Relaxed surfaces of TeNi3O6 (R3)

Miller indices refer to the conventional cell with roughly a = 5.1 Å, c = 13.8 Å. A slab's termination, or an adsorbate's site, needn't be the most stable one. Unless it was free, the lattice is the bulk crystal's, which may come from another functional.

A (0001) slab (12 Ni, 24 O and 4 Te atoms), relaxed in r2SCAN+U with the first 20 atoms held:
40
Lattice="5.1166 0 0 -2.5583 4.4311 0 0 0 32.0778" pbc="T T F"
Ni 2.558 1.477 11.732
O 0.766 1.657 12.655
O -1.506 2.939 12.655
O 0.74 4.266 12.655
Ni 0 0 13.537
Te 0 2.954 13.915
O -0.71 1.451 14.881
O 1.657 3.091 14.881
O -0.947 4.321 14.881
Ni 2.558 1.477 15.745
Ni 0 0 16.333
O 3.324 0.18 17.256
O 1.052 1.462 17.256
O 3.299 2.789 17.256
Ni 0 2.954 18.138
Te 2.558 1.477 18.516
O -0.901 1.614 19.483
O 1.611 2.844 19.483
O -0.71 4.405 19.483
Ni 0 0 20.346
Ni 0 2.954 7.656
O 3.566 0.037 8.08
O 0.808 1.324 8.08
O 3.302 3.069 8.08
Ni 2.558 1.477 9.028
Te 0 0 9.234
O 1.635 0.115 10.28
O 4.2 1.359 10.28
O 1.84 2.958 10.28
Ni 0 2.954 11.129
Ni 0 2.954 20.917
O 3.588 0.006 21.878
O 0.769 1.32 21.878
O 3.317 3.105 21.878
Ni 2.558 1.477 22.89
Te 0 0 23.088
O 1.609 0.097 24.119
O 4.228 1.345 24.119
O 1.838 2.989 24.119
Ni 0 2.954 24.532
